Relaxed point defects in Cu2HgSnTeS3 (Cm)

Each is one defect in a periodic cell, named by the atoms that it adds and removes. Nearby atoms may have rearranged, and its site needn't be the most stable one. Unless it was free, the lattice is the bulk crystal's, which may come from another functional.

One interstitial Fe atom (Cu12FeHg6S18Sn6Te6, charge +1, atomic moments summing to 2.9 μB), loosely relaxed in r2SCAN:
49
Lattice="-3.9764 -8.1271 5.6616 3.9764 -8.1271 -5.6616 8.2226 -4.0635 5.6567" pbc="T T T"
Hg 2.107 -12.25 -2.695
S 4.166 -12.209 -1.3
Te 3.993 -8.121 -1.273
Cu 4.079 -10.352 0.008
Cu -0.012 -9.917 0.039
Cu 8.152 -9.939 -0.042
Cu 4.077 -5.852 -0.046
Cu 4.077 -14.031 0.072
S 6.117 -10.11 1.048
S 6.101 -6.16 1.035
S 6.094 -14.307 1.147
S 2.006 -14.145 1.109
S 2.041 -10.26 1.105
S 10.123 -10.276 1.123
S 2.042 -5.99 1.07
S 1.988 -2.128 1.089
Hg -1.746 -12.197 2.514
Sn 5.989 -8.132 2.503
Hg 2.141 -16.273 2.644
Sn 6.018 -16.273 2.625
Sn 1.965 -12.209 2.63
Hg 2.014 -8.113 2.551
Sn 1.938 -4.058 2.608
Sn 10.075 -12.212 2.681
Hg 6.225 -12.147 2.652
S 4.172 -16.254 4.244
Te 8.127 -8.122 4.242
S 0.11 -12.162 4.258
S 8.224 -12.191 4.287
S 4.265 -8.124 4.293
Te 4.05 -4.044 4.334
Te 4.064 -12.2 4.357
Te 0.038 -8.128 4.433
Te 8.06 -16.247 4.458
Cu 4.177 -14.441 5.627
Cu 8.255 -10.319 5.606
Cu 4.086 -9.973 5.629
Cu 4.07 -6.269 5.624
Cu 8.219 -5.922 5.597
Cu 8.177 -18.521 5.696
Cu 0.071 -10.381 5.698
Fe 6.07 -8.128 6.056
S 6.168 -10.359 6.617
S 6.148 -5.905 6.613
S 6.168 -14.115 6.778
S 2.101 -10.093 6.78
Hg 2.252 -12.251 8.303
Sn 6.117 -12.187 8.358
S 4.244 -12.177 9.942

One interstitial Fe atom (Cu12FeHg6S18Sn6Te6, charge +3, atomic moments summing to 2.9 μB), loosely relaxed in r2SCAN:
49
Lattice="-3.9764 -8.1271 5.6616 3.9764 -8.1271 -5.6616 8.2226 -4.0635 5.6567" pbc="T T T"
Hg 2.033 -12.234 -2.709
S 4.136 -12.209 -1.373
Te 4.01 -8.131 -1.25
Cu 4.102 -5.851 -0.059
Cu -0.02 -14.46 0.05
Cu 4.092 -13.997 0.034
Cu 4.111 -10.391 -0.023
Cu -0.013 -9.923 0.029
Cu 8.148 -9.923 -0.031
S 2.05 -5.966 1.042
S 6.102 -14.305 1.135
S 2.032 -14.139 1.108
S 10.171 -14.071 1.051
S 2.061 -10.296 1.072
S 10.126 -10.28 1.126
S 6.118 -10.111 1.072
S 6.096 -6.16 1.065
S 2.022 -2.124 1.094
Hg 1.818 -8.125 2.366
Hg -1.686 -12.206 2.478
Sn 5.982 -8.134 2.526
Hg 2.118 -16.261 2.62
Sn 5.992 -16.269 2.626
Sn 1.997 -12.212 2.642
Hg 6.208 -12.181 2.639
Sn 1.976 -4.056 2.609
Sn 10.073 -12.18 2.73
Te 8.165 -8.102 4.247
S 4.144 -16.254 4.251
S 0.119 -12.169 4.254
S 8.199 -12.186 4.305
Te 4.082 -12.209 4.391
Te 0.056 -8.117 4.433
S 4.239 -8.127 4.352
Te 4.067 -4.04 4.368
Te 8.032 -16.255 4.457
Cu 4.163 -14.461 5.64
Cu 8.215 -10.297 5.6
Cu 8.226 -5.912 5.622
Cu 0.094 -10.385 5.661
Cu 4.125 -9.999 5.655
Cu 4.126 -6.246 5.653
Fe 6.037 -8.131 5.891
S 6.201 -10.327 6.727
S 6.164 -14.116 6.791
S 2.109 -10.092 6.776
Hg 2.226 -12.214 8.294
Sn 6.101 -12.225 8.41
S 4.215 -12.179 9.963
